Relaxed structures: Pm-3m SrHg(110) on Pca21 Bi2MoO6(100)

4 cells of SrHg(110) on 1 of Bi2MoO6(100), with [1-10] along [001]; the film is strained by +2.5% and −2.0% in the plane and −0.4% along its normal. The learned potential PET-MAD placed the film on the substrate, for up to three pairs of terminations. DFT then relaxed up to 6 Å on each side of the interface, with the rest of the substrate held and the rest of the film rigid, and the same atoms of each slab alone.

The interface (28 Bi, 20 Hg, 14 Mo, 84 O and 20 Sr atoms), relaxed in r2SCAN+rVV10:
166
Lattice="5.4732 0 0 0 16.1837 0 0 0 46.08" pbc="T T F"
O 1.624 3.781 6.831
O 3.43 8.178 6.938
O 3.705 16.052 7.029
O 3.981 12.137 7.21
O 3.804 5.355 7.541
O 0.824 13.597 7.512
Bi 5.026 7.144 7.671
Bi 5.065 1.064 8.074
Mo 2.658 4.096 8.142
O 0.509 10.443 8.098
Mo 5.419 12.181 8.162
Bi 2.803 9.565 8.446
Bi 2.826 14.689 8.36
O 3.338 2.436 8.539
O 1.557 4.737 9.377
O 1.487 16.095 9.362
O 4.358 8.046 9.491
O 1.954 12.257 9.472
O 1.628 8.136 9.583
O 4.222 16.116 9.68
O 4.722 12.564 9.791
O 4.208 4.489 10.028
O 0.53 2.418 10.397
O 3.418 10.359 10.683
Bi 2.562 1.271 10.758
Bi 0.109 9.263 10.895
Mo 0.1 4.115 11.027
Bi 2.722 6.794 11.025
Mo 2.841 12.104 10.97
Bi 5.439 14.885 11.14
O 3.192 13.905 11.348
O 0.62 5.869 11.442
O 2.038 3.732 12.112
O 1.507 11.815 12.096
O 1.528 0.029 12.255
O 4.361 8.111 12.277
O 4.282 0.02 12.395
O 1.613 8.12 12.383
O 4.769 3.781 12.583
O 4.203 11.854 12.68
O 0.512 13.889 13.341
O 3.339 5.826 13.41
Bi 0.076 6.828 13.617
Bi 2.755 14.916 13.599
Mo 2.839 4.055 13.665
Bi 0.018 1.268 13.826
Bi 2.813 9.356 13.808
Mo 0.102 12.129 13.76
O 0.602 10.358 14.015
O 3.249 2.294 14.085
O 1.467 4.33 14.746
O 2.032 12.403 14.842
O 4.35 8.064 15.042
O 1.545 16.163 15.031
O 1.613 8.064 15.121
O 4.282 16.163 15.132
O 4.769 12.403 15.32
O 4.203 4.33 15.417
O 0.512 2.294 16.078
O 3.339 10.358 16.148
Bi 2.755 1.268 16.336
Bi 0.076 9.356 16.355
Mo 2.839 12.129 16.402
Mo 0.102 4.055 16.497
Bi 2.813 6.828 16.545
Bi 0.018 14.916 16.564
O 0.602 5.826 16.752
O 3.249 13.889 16.822
O 1.467 11.854 17.483
O 2.032 3.781 17.58
O 1.545 0.02 17.768
O 4.35 8.12 17.779
O 4.282 0.02 17.869
O 1.613 8.12 17.858
O 4.769 3.781 18.057
O 4.203 11.854 18.154
O 0.512 13.889 18.815
O 3.339 5.826 18.885
Mo 2.839 4.055 19.139
Bi 0.076 6.828 19.092
Bi 2.755 14.916 19.073
Mo 0.102 12.129 19.235
Bi 0.018 1.268 19.301
Bi 2.813 9.356 19.282
O 0.602 10.358 19.489
O 3.249 2.294 19.559
O 1.467 4.33 20.22
O 2.032 12.403 20.317
O 4.358 8.061 20.536
O 1.556 16.174 20.513
O 1.634 8.044 20.6
O 4.302 16.15 20.633
O 4.207 4.33 20.797
O 4.666 12.452 20.788
O 0.542 2.224 21.6
O 3.33 10.274 21.618
Bi 2.731 1.407 21.674
Mo 0.197 4.107 21.815
Bi 0.026 9.413 21.779
Mo 2.967 12.117 21.832
Bi 2.838 6.814 21.895
Bi 0.036 14.957 21.994
O 0.684 5.91 22.254
O 3.318 13.955 22.512
O 1.415 11.986 22.885
O 1.636 0.063 23.224
O 1.918 3.761 23.166
O 4.471 8.045 23.328
O 4.422 0.058 23.447
O 4.591 3.948 23.39
O 1.762 8.051 23.36
O 4.231 11.696 23.613
Bi 0.164 1.569 24.42
Bi 0.248 6.691 24.387
Mo 0.281 12.05 24.448
Bi 2.808 14.94 24.351
Mo 3.039 3.955 24.541
O 0.725 13.912 24.55
Bi 2.862 9.124 24.847
O 3.381 5.736 24.97
O 1.166 10.499 25.006
O 3.66 2.294 25.276
O 1.765 3.94 25.988
O 1.458 8.011 26.048
O 0.766 0.461 26.09
O 5.181 12.2 26.245
Sr 0.163 14.47 26.931
Sr 2.257 1.943 27.25
Sr 2.316 6.016 27.156
Sr 0.404 10.067 27.243
Hg 2.987 11.948 28.296
Hg 5.084 3.951 28.365
Hg 5.01 7.139 28.533
Hg 2.887 15.079 28.586
Sr 4.184 1.272 30.717
Hg 1.426 3.314 30.713
Sr 3.964 9.382 30.716
Hg 1.267 11.374 30.777
Hg 1.347 7.292 30.851
Sr 4.16 13.396 30.94
Hg 1.32 15.411 30.947
Sr 4.027 5.301 30.956
Sr 1.35 1.273 33.578
Hg 4.086 3.296 33.578
Sr 1.35 5.319 33.578
Hg 4.086 7.342 33.578
Sr 1.35 9.364 33.578
Hg 4.086 11.387 33.578
Sr 1.35 13.411 33.578
Hg 4.086 15.433 33.578
Sr 4.086 1.271 36.314
Sr 4.086 5.317 36.314
Sr 4.086 9.363 36.314
Sr 4.086 13.409 36.314
Hg 1.351 3.298 36.432
Hg 1.351 7.344 36.432
Hg 1.351 11.39 36.432
Hg 1.351 15.436 36.432
Hg 4.085 3.293 38.953
Hg 4.085 7.339 38.953
Hg 4.085 11.385 38.953
Hg 4.085 15.431 38.953
Sr 1.351 1.272 39.205
Sr 1.351 5.318 39.205
Sr 1.351 9.364 39.205
Sr 1.351 13.41 39.205

The slab of Pca21 Bi2MoO6(100) alone (28 Bi, 14 Mo and 84 O atoms), relaxed in r2SCAN+rVV10:
126
Lattice="5.4732 0 0 0 16.1837 0 0 0 33.6" pbc="T T F"
O 1.624 3.781 7.172
O 3.43 8.178 7.279
O 3.705 16.052 7.37
O 3.981 12.137 7.551
O 3.804 5.355 7.881
O 0.824 13.597 7.852
Bi 5.026 7.144 8.011
Bi 5.065 1.064 8.414
O 0.509 10.443 8.438
Mo 2.658 4.096 8.483
Mo 5.419 12.181 8.502
Bi 2.826 14.689 8.701
Bi 2.803 9.565 8.786
O 3.338 2.436 8.88
O 1.557 4.737 9.718
O 1.487 16.095 9.703
O 4.358 8.046 9.832
O 1.954 12.257 9.812
O 1.628 8.136 9.924
O 4.222 16.116 10.021
O 4.722 12.564 10.131
O 4.208 4.489 10.369
O 0.53 2.418 10.738
O 3.418 10.359 11.024
Bi 2.562 1.271 11.099
Bi 0.109 9.263 11.236
Mo 2.841 12.104 11.31
Mo 0.1 4.115 11.367
Bi 2.722 6.794 11.366
Bi 5.439 14.885 11.481
O 3.192 13.905 11.688
O 0.62 5.869 11.783
O 1.507 11.815 12.437
O 2.038 3.732 12.453
O 1.528 0.029 12.595
O 4.361 8.111 12.617
O 4.282 0.02 12.735
O 1.613 8.12 12.724
O 4.769 3.781 12.923
O 4.203 11.854 13.02
O 0.512 13.889 13.681
O 3.339 5.826 13.751
Bi 2.755 14.916 13.939
Mo 2.839 4.055 14.006
Bi 0.076 6.828 13.958
Bi 2.813 9.356 14.148
Mo 0.102 12.129 14.101
Bi 0.018 1.268 14.167
O 3.249 2.294 14.425
O 0.602 10.358 14.355
O 1.467 4.33 15.086
O 2.032 12.403 15.183
O 4.35 8.064 15.382
O 1.545 16.163 15.371
O 1.613 8.064 15.461
O 4.282 16.163 15.472
O 4.769 12.403 15.661
O 4.203 4.33 15.757
O 0.512 2.294 16.418
O 3.339 10.358 16.488
Bi 2.755 1.268 16.677
Bi 0.076 9.356 16.695
Mo 2.839 12.129 16.743
Mo 0.102 4.055 16.838
Bi 2.813 6.828 16.886
Bi 0.018 14.916 16.904
O 0.602 5.826 17.093
O 3.249 13.889 17.162
O 1.467 11.854 17.823
O 2.032 3.781 17.92
O 1.545 0.02 18.108
O 4.35 8.12 18.119
O 4.282 0.02 18.209
O 1.613 8.12 18.198
O 4.769 3.781 18.398
O 4.203 11.854 18.494
O 3.339 5.826 19.225
O 0.512 13.889 19.155
Bi 0.076 6.828 19.432
Bi 2.755 14.916 19.414
Mo 2.839 4.055 19.48
Bi 0.018 1.268 19.641
Bi 2.813 9.356 19.623
Mo 0.102 12.129 19.575
O 0.602 10.358 19.83
O 3.249 2.294 19.899
O 1.467 4.33 20.56
O 2.032 12.403 20.657
O 1.523 16.167 20.816
O 4.336 8.026 20.879
O 1.622 8.072 20.96
O 4.253 16.154 20.986
O 4.772 12.448 21.122
O 4.227 4.359 21.155
O 3.354 10.312 21.812
O 0.456 2.28 21.917
Bi 2.699 1.283 22.096
Bi 5.443 9.367 22.23
Mo 2.827 12.064 22.219
Mo 0.103 4.087 22.264
Bi 2.826 6.909 22.338
O 0.657 5.844 22.527
Bi 5.293 14.898 22.467
O 3.26 13.765 22.84
O 1.442 11.701 23.195
O 2.012 3.689 23.43
O 1.486 0.043 23.541
O 4.339 8.042 23.682
O 1.612 8.123 23.75
O 4.222 0.078 23.847
O 4.72 3.95 23.781
O 4.272 11.469 23.878
O 0.62 13.735 24.711
Bi 0.041 6.599 24.79
Bi 0.078 1.488 24.852
Mo 2.69 3.99 25.077
Mo 5.41 12.07 25.102
O 3.26 5.723 25.209
Bi 2.315 15.124 25.174
Bi 2.279 8.985 25.591
O 3.539 2.515 25.658
O 1.083 10.788 25.663
O 1.246 4.009 26.013
O 0.931 0.123 26.188
O 0.663 7.976 26.301
O 4.409 12.382 26.434

The strained slab of Pm-3m SrHg(110) alone (20 Hg and 20 Sr atoms), relaxed in r2SCAN+rVV10:
40
Lattice="5.4732 0 0 0 16.1837 0 0 0 25.6" pbc="T T F"
Sr 1.451 1.313 7.205
Sr 1.452 5.358 7.205
Sr 1.451 9.404 7.204
Sr 1.45 13.45 7.201
Hg 4.188 3.334 7.53
Hg 4.188 7.381 7.529
Hg 4.188 11.426 7.528
Hg 4.188 15.473 7.532
Hg 1.449 3.336 9.953
Hg 1.45 7.382 9.954
Hg 1.451 11.428 9.953
Hg 1.451 15.472 9.951
Sr 4.187 1.312 10.106
Sr 4.187 5.358 10.105
Sr 4.187 9.404 10.105
Sr 4.186 13.448 10.104
Sr 1.449 1.311 12.816
Hg 4.186 3.334 12.816
Sr 1.449 5.357 12.816
Hg 4.186 7.38 12.816
Sr 1.449 9.403 12.816
Hg 4.186 11.426 12.816
Sr 1.449 13.449 12.816
Hg 4.186 15.472 12.816
Sr 4.186 1.309 15.551
Sr 4.186 5.355 15.551
Sr 4.186 9.401 15.551
Sr 4.186 13.447 15.551
Hg 1.45 3.336 15.669
Hg 1.45 7.382 15.669
Hg 1.45 11.428 15.669
Hg 1.45 15.474 15.669
Hg 4.184 3.331 18.191
Hg 4.184 7.377 18.191
Hg 4.184 11.423 18.191
Hg 4.184 15.469 18.191
Sr 1.451 1.31 18.443
Sr 1.451 5.356 18.443
Sr 1.451 9.402 18.443
Sr 1.451 13.448 18.443

The interface (28 Bi, 20 Hg, 14 Mo, 84 O and 20 Sr atoms), relaxed in r2SCAN+rVV10:
166
Lattice="5.4732 0 0 0 16.1837 0 0 0 46.08" pbc="T T F"
O 1.388 3.936 6.802
O 3.586 8.004 6.883
O 0.902 16.088 6.915
O 0.733 13.335 7.218
O 3.848 11.896 7.265
O 3.807 5.182 7.496
Bi 5.079 6.893 7.71
Bi 2.241 14.816 7.781
Mo 2.512 4.048 8.081
Mo 5.298 12.094 8.168
O 0.443 10.417 8.344
Bi 0.128 1.257 8.372
O 2.944 2.338 8.418
Bi 2.868 9.384 8.377
O 1.526 4.748 9.401
O 1.915 12.646 9.419
O 4.346 7.994 9.462
O 1.549 16.076 9.483
O 4.31 16.15 9.538
O 1.623 8.059 9.582
O 4.697 12.695 9.744
O 4.221 4.329 9.959
O 0.606 2.365 10.46
O 3.387 10.49 10.456
Bi 2.805 1.182 10.8
Bi 0.122 9.237 10.839
Mo 2.813 12.214 10.869
Mo 0.114 4.093 10.997
Bi 2.712 6.739 11.039
Bi 5.445 14.879 11.069
O 0.563 5.871 11.415
O 3.238 13.934 11.411
O 1.498 11.825 11.987
O 2.051 3.772 12.075
O 1.563 0.031 12.239
O 4.346 8.113 12.241
O 1.613 8.12 12.349
O 4.282 0.02 12.361
O 4.769 3.781 12.549
O 4.203 11.854 12.646
O 0.512 13.889 13.307
O 3.339 5.826 13.376
Mo 2.839 4.055 13.631
Bi 0.076 6.828 13.584
Bi 2.755 14.916 13.565
Mo 0.102 12.129 13.726
Bi 0.018 1.268 13.792
Bi 2.813 9.356 13.774
O 0.602 10.358 13.981
O 3.249 2.294 14.051
O 1.467 4.33 14.712
O 2.032 12.403 14.809
O 4.35 8.064 15.008
O 1.545 16.163 14.997
O 1.613 8.064 15.087
O 4.282 16.163 15.098
O 4.769 12.403 15.286
O 4.203 4.33 15.383
O 0.512 2.294 16.044
O 3.339 10.358 16.114
Bi 2.755 1.268 16.302
Bi 0.076 9.356 16.321
Mo 2.839 12.129 16.368
Mo 0.102 4.055 16.463
Bi 2.813 6.828 16.511
Bi 0.018 14.916 16.529
O 0.602 5.826 16.718
O 3.249 13.889 16.788
O 1.467 11.854 17.449
O 2.032 3.781 17.546
O 1.545 0.02 17.734
O 4.35 8.12 17.745
O 4.282 0.02 17.835
O 1.613 8.12 17.824
O 4.769 3.781 18.023
O 4.203 11.854 18.12
O 0.512 13.889 18.781
O 3.339 5.826 18.851
Bi 2.755 14.916 19.039
Mo 2.839 4.055 19.105
Bi 0.076 6.828 19.058
Bi 2.813 9.356 19.248
Mo 0.102 12.129 19.201
Bi 0.018 1.268 19.267
O 3.249 2.294 19.525
O 0.602 10.358 19.455
O 1.467 4.33 20.186
O 2.032 12.403 20.283
O 1.569 0.01 20.522
O 4.396 8.081 20.499
O 1.652 8.054 20.595
O 4.332 16.134 20.599
O 4.178 4.39 20.802
O 4.677 12.479 20.765
O 3.352 10.28 21.557
Bi 2.814 1.341 21.701
O 0.607 2.334 21.709
Bi 0.033 9.474 21.744
Mo 2.968 12.121 21.797
Mo 0.096 4.112 21.857
Bi 2.913 6.896 21.928
Bi 0.003 14.876 21.971
O 0.847 5.755 22.274
O 3.337 13.954 22.48
O 1.462 11.997 22.92
O 1.631 0.108 23.276
O 4.475 8.108 23.272
O 4.38 0.031 23.351
O 1.733 8.051 23.38
O 4.778 3.96 23.457
O 4.293 11.686 23.603
O 2.308 2.858 23.987
Bi 0.253 1.519 24.313
Bi 0.268 6.784 24.339
Bi 2.827 14.895 24.375
O 3.074 5.755 24.541
Mo 0.307 12.102 24.476
O 0.733 13.992 24.559
Mo 2.976 4.074 25.123
Bi 2.798 9.107 25.053
O 1.277 10.678 25.206
O 1.116 8.07 26.01
O 0.728 0.581 26.109
O 4.303 3.392 26.104
O 5.094 12.372 26.245
O 1.65 4.222 26.344
Sr 0.28 14.569 27.042
Sr 0.417 10.396 27.428
Sr 0.523 2.401 27.672
Sr 0.948 6.331 27.686
Hg 3.046 12.607 28.129
Hg 3.062 0.119 28.229
Hg 3.537 8.291 28.229
Hg 3.648 4.637 28.6
Hg 0.547 0.281 30.551
Hg 0.557 8.419 30.578
Hg 0.482 12.473 30.612
Hg 0.619 4.378 30.688
Sr 3.249 10.447 30.684
Sr 3.281 2.295 30.816
Sr 3.264 14.466 30.768
Sr 3.313 6.492 30.94
Hg 3.282 0.342 33.493
Sr 0.545 2.365 33.493
Hg 3.282 4.388 33.493
Sr 0.545 6.411 33.493
Hg 3.282 8.434 33.493
Sr 0.545 10.457 33.493
Hg 3.282 12.48 33.493
Sr 0.545 14.503 33.493
Sr 3.282 2.363 36.229
Sr 3.282 6.409 36.229
Sr 3.282 10.455 36.229
Sr 3.282 14.501 36.229
Hg 0.547 0.344 36.347
Hg 0.547 4.39 36.347
Hg 0.547 8.436 36.347
Hg 0.547 12.482 36.347
Hg 3.28 0.339 38.868
Hg 3.28 4.385 38.868
Hg 3.28 8.431 38.868
Hg 3.28 12.477 38.868
Sr 0.547 2.364 39.121
Sr 0.547 6.41 39.121
Sr 0.547 10.456 39.121
Sr 0.547 14.502 39.121

The slab of Pca21 Bi2MoO6(100) alone (28 Bi, 14 Mo and 84 O atoms), relaxed in r2SCAN+rVV10:
126
Lattice="5.4732 0 0 0 16.1837 0 0 0 33.6" pbc="T T F"
O 1.388 3.936 7.18
O 3.586 8.004 7.262
O 0.902 16.088 7.293
O 3.848 11.896 7.643
O 0.733 13.335 7.597
O 3.807 5.182 7.875
Bi 5.079 6.893 8.089
Bi 2.241 14.816 8.16
Mo 2.512 4.048 8.46
Mo 5.298 12.094 8.547
O 0.443 10.417 8.723
Bi 0.128 1.257 8.751
O 2.944 2.338 8.797
Bi 2.868 9.384 8.755
O 1.526 4.748 9.78
O 4.346 7.994 9.841
O 1.915 12.646 9.798
O 1.549 16.076 9.862
O 4.31 16.15 9.917
O 1.623 8.059 9.961
O 4.697 12.695 10.123
O 4.221 4.329 10.338
O 0.606 2.365 10.839
O 3.387 10.49 10.835
Bi 2.805 1.182 11.179
Bi 0.122 9.237 11.218
Mo 2.813 12.214 11.248
Mo 0.114 4.093 11.376
Bi 2.712 6.739 11.418
Bi 5.445 14.879 11.448
O 0.563 5.871 11.794
O 3.238 13.934 11.79
O 1.498 11.825 12.366
O 2.051 3.772 12.454
O 1.563 0.031 12.618
O 4.346 8.113 12.62
O 4.282 0.02 12.739
O 1.613 8.12 12.728
O 4.769 3.781 12.928
O 4.203 11.854 13.024
O 0.512 13.889 13.685
O 3.339 5.826 13.755
Bi 2.755 14.916 13.944
Mo 2.839 4.055 14.01
Bi 0.076 6.828 13.962
Mo 0.102 12.129 14.105
Bi 0.018 1.268 14.171
Bi 2.813 9.356 14.153
O 3.249 2.294 14.429
O 0.602 10.358 14.36
O 1.467 4.33 15.091
O 2.032 12.403 15.187
O 4.35 8.064 15.387
O 1.545 16.163 15.376
O 1.613 8.064 15.465
O 4.282 16.163 15.477
O 4.769 12.403 15.665
O 4.203 4.33 15.762
O 0.512 2.294 16.423
O 3.339 10.358 16.492
Bi 2.755 1.268 16.681
Bi 0.076 9.356 16.7
Mo 2.839 12.129 16.747
Mo 0.102 4.055 16.842
Bi 2.813 6.828 16.89
Bi 0.018 14.916 16.908
O 0.602 5.826 17.097
O 3.249 13.889 17.167
O 1.467 11.854 17.828
O 2.032 3.781 17.924
O 1.545 0.02 18.113
O 4.35 8.12 18.124
O 4.282 0.02 18.214
O 1.613 8.12 18.203
O 4.769 3.781 18.402
O 4.203 11.854 18.499
O 3.339 5.826 19.23
O 0.512 13.889 19.16
Bi 0.076 6.828 19.437
Bi 2.755 14.916 19.418
Mo 2.839 4.055 19.484
Bi 0.018 1.268 19.645
Bi 2.813 9.356 19.627
Mo 0.102 12.129 19.579
O 0.602 10.358 19.834
O 3.249 2.294 19.904
O 1.467 4.33 20.565
O 2.032 12.403 20.662
O 1.552 16.157 20.844
O 4.346 8.04 20.875
O 1.598 8.07 20.982
O 4.295 16.151 20.984
O 4.775 12.43 21.128
O 4.244 4.464 21.205
O 3.328 10.315 21.836
O 0.507 2.266 21.898
Bi 2.759 1.255 22.148
Bi 0.02 9.389 22.187
Mo 2.827 12.07 22.222
Mo 5.469 3.949 22.359
Bi 2.892 6.927 22.413
Bi 5.368 14.888 22.437
O 3.257 13.812 22.768
O 0.871 5.447 22.922
O 1.441 11.775 23.217
O 1.449 0.042 23.572
O 4.41 8.056 23.624
O 4.228 0.013 23.814
O 4.478 3.602 23.755
O 1.614 8.145 23.762
O 4.255 11.541 23.869
O 1.886 2.848 24.146
O 3.191 5.822 24.763
O 0.526 13.815 24.754
Bi 0.116 6.682 24.911
Bi 2.674 15.025 24.977
Bi 0.441 1.421 25.067
Mo 5.378 12.143 25.116
Mo 2.672 4.143 25.303
Bi 2.344 9.149 25.541
O 1.088 10.878 25.67
O 1.856 0.369 26.154
O 1.246 4.512 26.209
O 3.767 3.431 26.395
O 0.83 8.083 26.359
O 4.353 12.396 26.448
